Relaxed structures from a DFT study of B on N's site in InAl7N8 (Cm)

They can include metastable forms and reference structures, such as a clean host or a free molecule. Learned potentials proposed many of the starting structures, and made any amorphous part.

A periodic cell (Al28BIn4N31, charge -2), relaxed in r2SCAN:
64
Lattice="-5.0701 6.3149 5.4776 5.0701 6.3149 -5.4776 -5.1002 6.3149 -5.4806" pbc="T T T"
Al -0.016 11.012 -8.171
N -0.722 9.447 -7.414
Al -2.612 9.447 -7.287
Al -2.522 12.628 -7.35
N -0.598 12.628 -7.308
Al -2.612 15.81 -7.287
N -3.128 6.313 -5.468
B 1.988 6.313 -5.458
In 0.036 9.387 -5.466
N -3.177 9.465 -5.466
N 2.132 9.542 -5.463
In -5.044 12.628 -5.49
N -2.942 12.628 -5.496
Al -0.038 12.628 -5.454
N -3.177 15.79 -5.466
Al -0.037 6.314 -5.424
Al -5.111 9.493 -5.445
Al -5.11 15.764 -5.445
Al -2.526 11.028 -4.566
Al -2.525 14.229 -4.566
Al -2.641 7.873 -4.519
Al 2.572 7.945 -4.493
N -5.747 10.966 -4.473
N -0.65 11.13 -4.509
N -5.747 14.291 -4.473
N -0.778 7.782 -4.435
N -5.688 8.084 -4.416
N -5.687 17.172 -4.415
N -3.187 11.005 -2.798
Al -0.003 11.053 -2.757
N -3.186 14.25 -2.798
N -3.19 4.719 -2.677
N 1.891 4.702 -2.658
Al -0.028 4.751 -2.734
Al -5.086 7.929 -2.694
N -3.19 7.908 -2.676
Al -0.027 7.875 -2.733
N 1.891 7.924 -2.658
Al -5.103 11.055 -2.722
Al -5.102 14.202 -2.722
N -0.661 12.629 -2.081
N -0.711 6.313 -1.946
N -5.792 9.495 -1.936
Al -2.58 12.627 -1.903
Al -2.504 3.135 -1.82
N -0.586 3.147 -1.819
Al -2.602 6.313 -1.811
Al -2.504 9.492 -1.818
N -0.586 9.479 -1.819
Al -7.655 12.628 -1.801
N -5.752 12.628 -1.839
N -3.157 6.313 0.035
N -2.939 9.398 0.016
In -5.034 9.555 0.012
In -0.28 12.628 -0.014
Al -2.522 4.763 0.958
N -5.719 7.811 0.968
Al -2.521 7.862 0.959
Al -2.497 10.996 0.984
Al -7.711 11.068 0.957
N -5.848 11.159 1.042
Al -5.073 7.888 2.72
N -3.17 4.747 2.755
N -3.17 7.88 2.756

A periodic cell (Al28BIn4N31, atomic moments summing to 1.1 μB), relaxed in r2SCAN:
64
Lattice="-5.0701 6.3149 5.4776 5.0701 6.3149 -5.4776 -5.1002 6.3149 -5.4806" pbc="T T T"
Al -0.002 11.024 -8.162
N -0.732 9.46 -7.427
Al -2.619 9.442 -7.281
Al -2.513 12.629 -7.31
N -0.593 12.628 -7.297
Al -2.619 15.815 -7.28
In 0.024 9.427 -5.477
Al -5.103 9.491 -5.457
N -3.169 9.462 -5.458
N 2.132 9.474 -5.456
In -5.066 12.628 -5.489
N -2.957 12.628 -5.477
Al -5.104 15.764 -5.457
N -3.17 15.794 -5.457
B 1.924 6.315 -5.441
Al -0.037 12.627 -5.446
Al -2.534 11.03 -4.565
Al -2.535 14.226 -4.565
N -0.732 7.783 -4.456
Al -2.61 7.887 -4.511
N -5.763 10.946 -4.487
N -0.659 11.142 -4.491
N -5.763 14.31 -4.486
N -5.667 8.049 -4.432
Al 2.639 7.985 -4.393
N -5.667 17.208 -4.432
N -3.204 11.001 -2.782
N -3.204 14.255 -2.782
N -3.175 4.716 -2.68
N 1.893 4.72 -2.652
Al -0.025 4.753 -2.732
Al -5.072 7.917 -2.685
N -3.174 7.91 -2.679
Al -0.026 7.872 -2.731
N 1.892 7.908 -2.651
Al -5.123 11.033 -2.746
Al -0.026 11.052 -2.743
Al -5.123 14.222 -2.744
N -0.705 6.312 -1.958
Al -2.634 12.628 -1.997
N -0.729 12.628 -2.011
N -5.802 9.481 -1.95
N -5.762 12.627 -1.889
Al -2.498 3.14 -1.822
N -0.586 3.151 -1.82
Al -2.589 6.313 -1.814
Al -2.497 9.487 -1.822
N -0.586 9.474 -1.82
Al -7.659 12.628 -1.846
N -3.157 6.314 0.027
In -5.047 9.513 0.001
N -2.938 9.468 0.022
N -8.109 12.627 -0.002
Al -5.295 12.628 -0.034
In -0.099 12.628 -0.009
Al -2.534 4.751 0.954
N -5.73 7.799 0.986
Al -2.534 7.876 0.955
Al -7.679 11.053 0.966
N -5.802 11.158 1.021
Al -2.432 10.957 1.084
Al -5.097 7.889 2.734
N -3.191 4.746 2.752
N -3.192 7.881 2.753

A periodic cell (Al28BIn4N31, charge +2, atomic moments summing to 1 μB), relaxed in r2SCAN:
64
Lattice="-5.0701 6.3149 5.4776 5.0701 6.3149 -5.4776 -5.1002 6.3149 -5.4806" pbc="T T T"
Al -0.048 11.04 -8.066
N -0.724 9.439 -7.42
Al -2.484 12.643 -7.266
N -0.589 12.658 -7.276
Al -2.629 15.792 -7.299
Al -2.601 9.412 -7.238
Al -0.806 6.435 -5.523
N 2.129 9.448 -5.485
In 0.023 9.487 -5.471
N -2.979 12.639 -5.458
N -3.203 15.739 -5.479
N -3.227 9.473 -5.441
Al 2.527 7.934 -4.452
N -5.751 8.024 -4.459
N -5.775 10.946 -4.481
Al -2.559 11.055 -4.542
N -0.682 11.192 -4.487
Al -2.536 14.211 -4.536
N -5.748 14.282 -4.477
N -5.473 17.236 -4.46
N -0.814 7.902 -4.442
Al -2.661 7.99 -4.44
Al 0.183 4.835 -2.753
Al -0.034 7.881 -2.758
Al -0.049 11.058 -2.751
N -3.203 4.713 -2.671
Al -5.118 7.932 -2.683
N -3.226 7.91 -2.664
N 1.886 7.878 -2.681
Al -5.129 11.044 -2.744
N -3.211 11.006 -2.733
Al -5.097 14.22 -2.741
N -3.182 14.229 -2.725
N 2.068 4.707 -2.612
N -0.703 6.299 -2.021
Al -7.675 12.597 -1.951
N -0.741 12.653 -1.989
N -0.556 3.231 -1.9
N -5.814 9.506 -1.926
N -5.779 12.647 -1.903
Al -2.648 12.603 -1.902
Al -2.478 3.159 -1.844
Al -2.592 6.31 -1.827
Al -2.498 9.466 -1.82
N -0.593 9.472 -1.845
In -0.059 0.08 -0.061
Al -0.051 3.199 0.004
N -3.152 6.289 0.02
In 0.015 6.292 -0.037
Al -5.097 6.353 0.04
N -2.853 9.401 0.027
Al -0.05 9.363 -0.041
In -4.98 9.574 -0.013
N -7.915 12.575 0.029
B -3.553 12.345 0.244
N -4.741 11.58 0.799
Al -2.541 4.723 0.936
Al -2.517 7.822 0.958
N -5.721 7.88 0.973
Al -8.344 10.981 0.969
Al -2.313 10.816 1.113
N -3.217 4.719 2.737
Al -5.099 7.924 2.718
N -3.201 7.87 2.762

A periodic cell (Al28BIn4N31, charge +4), relaxed in r2SCAN:
64
Lattice="-5.0701 6.3149 5.4776 5.0701 6.3149 -5.4776 -5.1002 6.3149 -5.4806" pbc="T T T"
Al -0.011 11.042 -8.145
N -0.744 9.487 -7.419
Al -2.617 9.487 -7.285
Al -2.503 12.647 -7.271
N -0.601 12.634 -7.27
Al -2.658 15.818 -7.265
In -5.036 6.327 -5.479
Al -0.728 6.316 -5.468
Al -5.107 9.514 -5.459
In 0.007 9.47 -5.481
N 2.114 9.511 -5.462
N -3.179 9.496 -5.435
N -3.002 12.643 -5.439
Al -0.042 12.635 -5.431
Al -5.088 15.787 -5.443
N -3.171 15.779 -5.431
Al -2.514 11.058 -4.639
Al -2.591 7.944 -4.515
N -5.687 8.015 -4.462
N -5.739 10.963 -4.461
Al -2.557 14.212 -4.517
N -5.801 14.369 -4.478
N -0.704 7.821 -4.448
N -0.689 11.159 -4.444
N -5.678 17.273 -4.446
Al 2.694 8.232 -4.316
N -3.192 4.708 -2.678
Al -0.026 4.767 -2.714
N 1.897 4.782 -2.696
Al 0.019 7.838 -2.744
Al -5.096 7.895 -2.684
N -3.199 7.86 -2.73
N 1.914 7.879 -2.699
Al -5.229 11.041 -2.702
Al 0.001 11.061 -2.731
N -3.204 14.244 -2.698
Al -5.137 14.254 -2.721
N -3.214 10.986 -2.39
N -0.716 6.323 -1.96
N -5.841 9.461 -1.968
N -0.652 12.653 -1.955
Al -2.352 9.258 -1.936
N -5.732 12.649 -1.859
Al -7.657 12.658 -1.914
Al -2.478 12.738 -1.949
Al -2.483 3.179 -1.812
N -0.574 3.174 -1.806
Al -2.594 6.282 -1.826
N -0.522 9.448 -1.823
B -3.184 10.981 -0.897
N -3.009 9.701 -0.156
N -3.162 6.362 0.02
In -0.013 6.352 -0.006
In -5.227 9.456 0.001
N -7.937 12.633 -0.011
Al -2.526 4.8 0.948
N -5.743 7.778 1.032
Al -2.541 7.877 0.965
Al -7.681 11.002 1.015
N -5.792 11.133 1.043
Al -2.395 11.005 1.126
N -3.175 4.76 2.747
N -3.182 7.935 2.734
Al -5.073 7.929 2.755

A periodic cell (Al28BIn4N31, charge -1, atomic moments summing to 0.6 μB), relaxed in r2SCAN:
64
Lattice="-5.0701 6.3149 5.4776 5.0701 6.3149 -5.4776 -5.1002 6.3149 -5.4806" pbc="T T T"
Al -0.026 11.018 -8.175
N -0.735 9.453 -7.422
Al -2.621 9.443 -7.276
Al -2.525 12.626 -7.333
N -0.602 12.629 -7.307
Al -2.625 15.803 -7.302
N -3.084 6.308 -5.474
In 0.021 9.408 -5.471
Al -5.097 9.495 -5.45
N -3.166 9.466 -5.45
N 2.123 9.521 -5.464
In -5.065 12.629 -5.494
N -2.96 12.631 -5.488
Al -0.045 12.625 -5.451
N -3.192 15.787 -5.479
B 1.947 6.3 -5.436
Al -2.535 11.039 -4.552
Al -2.541 14.232 -4.573
N -0.732 7.754 -4.466
Al -2.611 7.874 -4.52
Al 2.642 7.969 -4.497
N -5.755 10.956 -4.481
N -0.661 11.135 -4.497
N -5.766 14.297 -4.482
N -5.658 8.07 -4.429
N -5.713 17.19 -4.43
N -3.194 11.031 -2.762
N -3.208 14.275 -2.803
N -3.2 4.723 -2.688
Al -0.04 4.744 -2.73
Al -5.078 7.924 -2.694
N -3.18 7.912 -2.686
Al -0.024 7.866 -2.745
N 1.897 7.904 -2.698
Al -5.115 11.045 -2.734
Al -0.023 11.057 -2.749
Al -5.125 14.214 -2.737
N 1.877 4.702 -2.637
N -0.715 6.311 -1.958
N -0.711 12.628 -2.032
N -5.802 9.486 -1.948
N -5.76 12.623 -1.864
Al -2.621 12.688 -1.937
N -0.594 3.145 -1.815
Al -2.511 3.152 -1.824
Al -2.603 6.315 -1.818
Al -2.505 9.49 -1.819
N -0.59 9.473 -1.829
Al -7.66 12.624 -1.823
N -3.165 6.313 0.026
N -2.948 9.425 0.018
Al -0.026 9.449 0.026
In -5.051 9.518 0.004
Al -5.197 12.572 -0.001
In -0.177 12.625 -0.004
Al -2.533 4.761 0.952
N -5.735 7.796 0.982
Al -2.537 7.865 0.954
Al -7.707 11.049 0.955
N -5.848 11.13 1.036
Al -2.514 10.973 1.052
Al -5.092 7.885 2.732
N -3.187 4.747 2.75
N -3.187 7.878 2.757

A periodic cell (Al28BIn4N31, charge +1, atomic moments summing to 1.6 μB), relaxed in r2SCAN:
64
Lattice="-5.0701 6.3149 5.4776 5.0701 6.3149 -5.4776 -5.1002 6.3149 -5.4806" pbc="T T T"
Al -0.015 11.031 -8.166
N -0.733 9.462 -7.434
Al -2.617 9.444 -7.283
Al -2.509 12.628 -7.308
N -0.596 12.628 -7.295
Al -2.617 15.812 -7.283
N -2.968 6.313 -5.473
Al -0.406 6.313 -5.45
In 0.013 9.448 -5.482
Al -5.109 9.492 -5.457
N -3.178 9.467 -5.459
N 2.12 9.504 -5.474
In -5.072 12.628 -5.491
N -2.963 12.628 -5.48
Al -5.109 15.764 -5.456
N -3.178 15.789 -5.459
B 1.856 6.313 -5.449
Al -0.037 12.628 -5.443
Al -2.536 11.034 -4.566
Al -2.536 14.222 -4.566
Al -2.612 7.915 -4.498
N -5.758 10.945 -4.475
N -0.664 11.148 -4.482
N -5.757 14.311 -4.475
N -0.738 7.819 -4.435
N -5.693 8.025 -4.448
Al 2.623 8.064 -4.41
N -5.693 17.231 -4.448
N -3.19 11.013 -2.76
N -3.19 14.243 -2.76
N -3.188 4.715 -2.687
N 1.898 4.73 -2.68
Al -0.023 4.75 -2.72
Al -5.085 7.91 -2.689
N -3.188 7.912 -2.687
Al -0.023 7.876 -2.72
N 1.898 7.897 -2.68
Al -5.111 11.032 -2.735
Al -0.01 11.044 -2.745
Al -5.111 14.223 -2.735
N -0.708 6.313 -1.962
N -5.803 9.478 -1.957
Al -2.544 12.628 -2.042
N -0.677 12.628 -1.997
Al -7.645 12.628 -1.859
N -5.725 12.628 -1.856
Al -2.491 3.151 -1.83
N -0.579 3.152 -1.815
Al -2.595 6.313 -1.82
Al -2.491 9.475 -1.83
N -0.579 9.474 -1.815
N -3.157 6.313 0.022
N -2.95 9.437 0.003
In -5.057 9.494 -0.004
In -0.028 12.628 -0.012
Al -2.529 4.766 0.952
N -5.734 7.793 0.995
Al -2.529 7.861 0.952
Al -7.682 11.027 0.979
N -5.808 11.123 1.042
Al -2.447 10.877 1.068
Al -5.08 7.898 2.732
N -3.178 4.745 2.752
N -3.177 7.881 2.752

A periodic cell (Al28BIn4N31, charge +3, atomic moments summing to 0.5 μB), relaxed in r2SCAN:
64
Lattice="-5.0701 6.3149 5.4776 5.0701 6.3149 -5.4776 -5.1002 6.3149 -5.4806" pbc="T T T"
Al -0.02 11.044 -8.06
N -0.728 9.451 -7.427
Al -2.482 12.631 -7.267
N -0.587 12.656 -7.278
Al -2.63 15.794 -7.31
Al -2.602 9.408 -7.223
Al -0.853 6.447 -5.541
In 0.008 9.496 -5.472
N 2.119 9.457 -5.499
N -2.983 12.644 -5.462
N -3.197 15.739 -5.496
N -3.222 9.483 -5.427
Al -2.538 14.219 -4.553
N -0.81 7.896 -4.45
N -5.733 8.022 -4.46
N -5.774 10.946 -4.48
Al -2.559 11.065 -4.54
N -0.687 11.196 -4.483
N -5.751 14.29 -4.483
N -5.453 17.234 -4.459
Al -2.659 7.998 -4.433
Al 2.586 8.024 -4.447
Al -0.042 7.879 -2.766
Al -0.044 11.052 -2.756
N -3.185 4.719 -2.677
Al 0.165 4.805 -2.714
Al -5.108 7.93 -2.677
N -3.22 7.919 -2.658
N 1.887 7.852 -2.732
N -3.213 11.034 -2.694
Al -5.137 11.053 -2.74
Al -5.109 14.23 -2.748
N -3.189 14.251 -2.74
N 2.049 4.699 -2.603
N -0.697 6.296 -2.026
Al -7.68 12.6 -1.963
Al -2.611 12.652 -1.989
N -0.736 12.652 -1.982
Al -2.473 3.17 -1.851
N -0.557 3.218 -1.883
N -5.815 9.508 -1.929
N -5.782 12.654 -1.908
Al -2.585 6.315 -1.828
Al -2.49 9.471 -1.813
N -0.588 9.47 -1.848
In -0.038 0.079 -0.061
Al -0.037 3.204 0.008
N -3.153 6.295 0.016
In 0.011 6.296 -0.037
Al -5.098 6.35 0.041
N -2.856 9.421 0.034
Al -0.036 9.359 -0.049
In -4.983 9.522 -0.024
N -7.923 12.579 0.024
B -3.655 12.207 0.338
N -4.825 11.557 0.802
Al -2.54 4.736 0.93
Al -2.515 7.822 0.956
N -5.727 7.871 0.984
Al -8.334 10.977 0.965
Al -2.255 10.757 1.177
N -3.215 4.718 2.729
Al -5.092 7.926 2.721
N -3.199 7.876 2.759

A periodic cell (Al28BIn4N31, charge -2), relaxed in r2SCAN:
64
Lattice="-5.0701 6.3149 5.4776 5.0701 6.3149 -5.4776 -5.1002 6.3149 -5.4806" pbc="T T T"
Al -0.014 10.961 -8.244
N -0.746 9.397 -7.47
Al -2.621 9.496 -7.32
Al -2.455 12.632 -7.304
B -0.426 12.631 -7.285
Al -2.62 15.767 -7.321
N -2.974 6.316 -5.458
Al -0.023 6.317 -5.459
Al -5.102 9.509 -5.462
N -3.154 9.498 -5.469
N 2.092 9.494 -5.472
In -0.023 9.56 -5.525
N -3.047 12.631 -5.455
Al -5.101 15.753 -5.461
N -3.153 15.765 -5.47
In -5.095 6.318 -5.372
N 1.925 6.317 -5.443
N -0.643 7.808 -4.522
Al -2.514 7.92 -4.547
Al 2.522 7.911 -4.513
N -5.773 8.077 -4.521
N -5.731 10.959 -4.47
Al -2.557 11.078 -4.516
Al -2.557 14.185 -4.516
N -5.731 14.304 -4.47
N -5.772 17.186 -4.521
N -0.69 11.155 -4.365
N -3.136 4.612 -2.784
Al -5.085 7.986 -2.767
N -3.136 8.021 -2.784
N 1.839 4.745 -2.726
Al -0.073 4.768 -2.748
Al -0.074 7.865 -2.748
N 1.839 7.889 -2.727
Al -5.09 11.072 -2.731
N -3.181 11.061 -2.693
Al -0.01 11.065 -2.664
Al -5.09 14.192 -2.73
N -3.181 14.202 -2.693
N -0.853 6.316 -2.015
N -5.816 9.551 -1.993
N -0.689 12.632 -1.888
Al -2.487 3.144 -1.826
N -0.576 3.171 -1.803
Al -2.937 6.317 -1.842
Al -2.486 9.489 -1.825
N -0.575 9.463 -1.803
Al -7.591 12.632 -1.815
N -5.671 12.632 -1.821
Al -2.576 12.632 -1.802
In -0.055 6.317 -0.095
In -5.092 9.387 -0.047
N -2.977 9.455 0.007
Al -5.08 6.317 0.128
N -3.096 6.317 0.133
Al -7.583 11.028 0.93
Al -2.509 4.738 0.978
Al -2.509 7.896 0.978
Al -2.548 11.038 0.966
N -5.712 11.14 0.955
N -5.76 7.794 1.112
N -3.172 4.753 2.787
Al -5.08 7.884 2.813
N -3.171 7.88 2.787

A periodic cell (Al28BIn4N31, atomic moments summing to 1.1 μB), relaxed in r2SCAN:
64
Lattice="-5.0701 6.3149 5.4776 5.0701 6.3149 -5.4776 -5.1002 6.3149 -5.4806" pbc="T T T"
Al -0.016 10.914 -8.302
N -0.75 9.437 -7.45
Al -2.631 12.631 -7.374
Al -2.634 9.485 -7.31
Al -2.634 15.779 -7.311
B -0.527 12.631 -7.205
N -2.981 6.317 -5.469
N 1.919 6.317 -5.452
Al -5.103 9.508 -5.47
N -3.158 9.489 -5.459
In -0.013 9.527 -5.496
N 2.096 9.493 -5.473
N -2.997 12.632 -5.501
Al -5.103 15.755 -5.471
N -3.157 15.775 -5.459
In -5.091 6.316 -5.438
Al -0.031 6.317 -5.45
N -0.666 7.8 -4.506
Al -2.535 7.901 -4.548
Al 2.517 7.908 -4.537
N -5.776 8.054 -4.53
N -5.725 10.944 -4.459
Al -2.546 11.07 -4.524
Al -2.546 14.194 -4.524
N -5.725 14.319 -4.459
N -5.776 17.208 -4.531
N -0.677 11.151 -4.384
Al -0.066 4.754 -2.752
Al -0.066 7.879 -2.752
Al -5.085 8.034 -2.824
N -3.18 4.695 -2.741
N 1.842 4.731 -2.744
N -3.179 7.939 -2.741
N 1.842 7.902 -2.744
N -3.183 11.045 -2.707
Al -5.089 11.063 -2.72
Al -0.014 11.057 -2.668
Al -5.09 14.199 -2.72
N -3.184 14.219 -2.707
N -0.774 6.316 -1.989
N -5.821 9.51 -1.972
N -0.703 12.631 -1.922
Al -2.503 3.151 -1.821
N -0.591 3.18 -1.81
Al -2.694 6.316 -1.806
Al -2.503 9.482 -1.822
N -0.591 9.454 -1.81
Al -7.593 12.632 -1.821
N -5.673 12.631 -1.814
Al -2.589 12.632 -1.819
In -0.026 6.317 -0.037
In -5.084 9.422 -0.018
N -2.974 9.455 0.004
N -3.057 6.317 0.111
Al -4.994 6.317 0.223
Al -7.605 11.048 0.93
Al -2.554 11.04 0.94
Al -2.5 4.723 0.988
Al -2.5 7.911 0.988
N -5.737 11.148 0.971
N -5.747 7.797 1.094
N -3.172 4.752 2.784
Al -5.084 7.891 2.81
N -3.172 7.882 2.784

A periodic cell (Al28BIn4N31, charge +2), relaxed in r2SCAN:
64
Lattice="-5.0701 6.3149 5.4776 5.0701 6.3149 -5.4776 -5.1002 6.3149 -5.4806" pbc="T T T"
Al 0.025 10.917 -8.279
N -0.728 9.477 -7.422
Al -2.621 9.455 -7.334
Al -2.552 12.591 -7.275
Al -2.633 15.816 -7.342
In -5.056 6.344 -5.467
Al -0.009 6.32 -5.468
N -3.218 9.411 -5.511
N 2.102 9.5 -5.473
In -0.019 9.595 -5.46
Al -5.105 15.806 -5.465
N -3.159 15.8 -5.472
N 1.929 6.324 -5.443
N -2.874 12.575 -5.379
B -1.279 12.425 -4.999
Al -2.475 7.887 -4.603
N -0.601 7.815 -4.505
Al 2.539 7.899 -4.521
N -5.756 8.026 -4.476
N -5.701 10.952 -4.508
N -5.693 14.331 -4.472
Al -2.662 14.284 -4.488
N -5.75 17.27 -4.482
Al -2.783 10.853 -4.417
N -0.933 11.134 -4.319
Al 0.023 4.722 -2.773
Al 0.028 7.894 -2.756
N -3.05 7.992 -2.811
Al -4.974 8.118 -2.797
N -3.164 4.747 -2.748
N 1.94 4.75 -2.712
N 1.953 7.851 -2.679
Al -5.139 11.108 -2.719
Al -0.034 11.087 -2.687
Al -5.097 14.228 -2.702
N -3.186 14.245 -2.696
N -3.256 11.036 -2.634
N -0.613 6.306 -2.018
Al -2.48 6.358 -1.954
N -5.85 9.575 -2.013
N -0.584 3.132 -1.894
Al -7.597 12.636 -1.865
N -0.724 12.635 -1.929
Al -2.496 3.171 -1.826
Al -2.452 9.499 -1.815
N -0.538 9.473 -1.812
Al -2.609 12.636 -1.803
N -5.687 12.67 -1.83
Al -4.807 6.662 -0.704
N -3.033 6.347 -0.097
In -5.072 9.407 -0.092
Al -0.051 3.136 -0.031
In -0.013 6.332 -0.038
N -2.952 9.474 0.007
N -8.018 12.623 -0.028
Al -2.51 4.761 0.91
N -5.841 7.506 0.928
Al -2.486 7.91 0.926
Al -7.579 11.057 0.902
Al -2.531 11.065 0.939
N -5.699 11.105 0.966
N -3.196 4.775 2.7
Al -5.084 7.815 2.724
N -3.179 7.875 2.702

A periodic cell (Al28BIn4N31, charge +2, atomic moments summing to 1 μB), relaxed in r2SCAN:
64
Lattice="-5.0701 6.3149 5.4776 5.0701 6.3149 -5.4776 -5.1002 6.3149 -5.4806" pbc="T T T"
Al -0.048 10.981 -8.298
N -0.737 9.486 -7.435
Al -2.481 12.584 -7.404
Al -2.624 9.454 -7.338
Al -2.634 15.806 -7.347
In -5.077 6.329 -5.459
Al -0.027 6.323 -5.466
N 1.913 6.319 -5.451
N -3.207 9.417 -5.504
N 2.095 9.506 -5.473
In -0.022 9.588 -5.478
N -3.166 15.808 -5.486
N -2.772 12.594 -5.443
B -1.259 12.512 -4.933
Al -2.503 7.876 -4.592
N -0.628 7.825 -4.507
Al 2.53 7.899 -4.54
N -5.764 8.026 -4.481
N -5.68 10.955 -4.504
N -5.67 14.317 -4.483
Al -2.663 14.316 -4.483
N -5.767 17.235 -4.535
Al -2.742 10.87 -4.446
N -0.883 11.193 -4.351
Al 0.011 4.718 -2.771
N -3.108 7.934 -2.785
Al 0.026 7.89 -2.767
Al -5.029 8.062 -2.786
N -3.191 4.744 -2.747
N 1.907 4.72 -2.741
N 1.938 7.865 -2.711
N -3.236 11.025 -2.66
Al -5.126 11.086 -2.717
Al -0.027 11.087 -2.685
Al -5.102 14.23 -2.703
N -3.199 14.239 -2.696
N -0.609 6.305 -2.014
N -5.842 9.541 -1.997
N -0.593 3.145 -1.865
Al -2.469 6.324 -1.944
Al -7.596 12.632 -1.86
N -0.724 12.629 -1.924
Al -2.513 3.173 -1.828
Al -2.476 9.472 -1.821
N -0.558 9.461 -1.839
Al -2.61 12.632 -1.807
N -5.684 12.656 -1.83
Al -4.717 6.691 -0.584
N -2.978 6.336 -0.065
In -5.095 9.42 -0.055
Al -0.043 3.139 -0.019
In 0.038 6.323 -0.046
N -2.971 9.448 0.001
Al -0.008 9.478 -0.008
N -8.036 12.625 -0.03
Al -2.487 4.75 0.925
Al -2.46 7.909 0.943
Al -2.541 11.047 0.92
Al -7.607 11.064 0.908
N -5.843 7.594 1.028
N -5.727 11.122 0.974
N -3.188 4.768 2.707
N -3.174 7.87 2.713
Al -5.085 7.835 2.77

A periodic cell (Al28BIn4N31, charge +4), relaxed in r2SCAN:
64
Lattice="-5.0701 6.3149 5.4776 5.0701 6.3149 -5.4776 -5.1002 6.3149 -5.4806" pbc="T T T"
Al 0.04 10.899 -8.316
N -0.734 9.478 -7.443
Al -2.622 12.635 -7.367
Al -2.618 9.452 -7.345
Al -2.618 15.817 -7.345
Al -0.026 6.32 -5.465
N 1.91 6.321 -5.459
N -3.187 9.406 -5.511
In -0.004 9.49 -5.511
N 2.101 9.499 -5.472
N -3.185 15.861 -5.51
N -2.812 12.637 -5.377
B -1.455 12.632 -4.748
Al -2.527 7.863 -4.577
N -0.652 7.816 -4.488
Al 2.533 7.888 -4.548
N -5.766 7.997 -4.504
N -5.656 10.918 -4.493
Al -2.757 10.851 -4.483
N -0.774 11.352 -4.544
N -5.649 14.35 -4.493
Al -2.763 14.413 -4.484
N -5.766 17.272 -4.503
Al 0.012 4.735 -2.759
Al 0.011 7.904 -2.758
Al -5.031 8.053 -2.839
N -3.156 4.73 -2.748
N 1.929 4.752 -2.712
N -3.155 7.909 -2.746
N 1.929 7.888 -2.712
N -3.191 11.017 -2.696
Al -5.098 11.056 -2.711
Al 0.008 11.107 -2.719
Al -5.098 14.215 -2.709
N -3.189 14.251 -2.695
N -0.614 6.319 -1.999
N -5.803 9.477 -1.968
N -0.726 12.636 -1.987
N -0.572 3.141 -1.88
Al -2.487 6.318 -1.929
N -0.574 9.497 -1.878
Al -7.58 12.634 -1.864
Al -2.484 3.169 -1.824
Al -2.486 9.47 -1.821
N -5.666 12.635 -1.839
Al -2.611 12.634 -1.811
Al -4.741 6.331 -0.343
Al -0.029 3.118 -0.033
N -2.954 6.319 -0.039
In -0.047 6.317 -0.021
In -5.074 9.469 -0.035
N -2.97 9.453 0.008
Al -0.028 9.524 -0.034
N -8.038 12.635 -0.041
Al -2.453 4.714 0.945
N -5.829 7.594 0.925
Al -2.447 7.924 0.945
Al -7.596 11.092 0.9
Al -2.539 11.067 0.929
N -5.723 11.139 0.99
N -3.164 4.766 2.7
N -3.161 7.872 2.7
Al -5.059 7.847 2.754
In -5.044 6.32 5.442

A periodic cell (Al28BIn4N31, charge -1, atomic moments summing to 0.6 μB), relaxed in r2SCAN:
64
Lattice="-5.0701 6.3149 5.4776 5.0701 6.3149 -5.4776 -5.1002 6.3149 -5.4806" pbc="T T T"
Al -0.063 10.914 -8.23
N -0.763 9.373 -7.454
Al -2.539 12.634 -7.389
Al -2.636 9.484 -7.316
B -0.481 12.634 -7.256
Al -2.636 15.785 -7.317
N -2.987 6.32 -5.466
Al -0.036 6.319 -5.453
Al -5.107 9.509 -5.463
N -3.161 9.496 -5.464
In -0.026 9.547 -5.51
N 2.089 9.498 -5.477
N -2.99 12.634 -5.513
Al -5.107 15.759 -5.464
N -3.161 15.772 -5.465
In -5.102 6.319 -5.386
N 1.917 6.319 -5.449
N -0.667 7.808 -4.514
Al -2.541 7.91 -4.544
Al 2.513 7.917 -4.531
N -5.781 8.074 -4.51
N -5.724 10.964 -4.475
Al -2.545 11.078 -4.53
Al -2.545 14.19 -4.53
N -5.724 14.305 -4.475
N -5.781 17.194 -4.51
N -0.679 11.165 -4.377
N -3.184 4.671 -2.755
Al -0.076 4.759 -2.756
Al -0.075 7.879 -2.756
Al -5.134 8.039 -2.753
N -3.183 7.966 -2.754
N 1.832 4.735 -2.743
N 1.832 7.904 -2.743
Al -5.09 11.084 -2.733
N -3.181 11.057 -2.71
Al -0.017 11.067 -2.663
Al -5.09 14.183 -2.733
N -3.181 14.21 -2.71
N -0.812 6.319 -2.01
N -5.834 9.58 -1.976
N -0.697 12.634 -1.89
Al -2.507 3.154 -1.829
N -0.593 3.179 -1.808
Al -2.763 6.319 -1.82
Al -2.506 9.484 -1.829
N -0.592 9.459 -1.808
Al -7.596 12.635 -1.82
N -5.675 12.634 -1.815
Al -2.583 12.634 -1.812
In -0.015 6.32 -0.079
In -5.097 9.407 -0.032
N -2.982 9.455 0
N -3.065 6.319 0.112
Al -5.012 6.319 0.166
Al -7.612 11.043 0.933
Al -2.557 11.036 0.948
Al -2.502 4.732 0.982
Al -2.503 7.906 0.982
N -5.738 11.145 0.963
N -5.749 7.789 1.101
N -3.18 4.759 2.78
Al -5.088 7.886 2.814
N -3.18 7.88 2.781
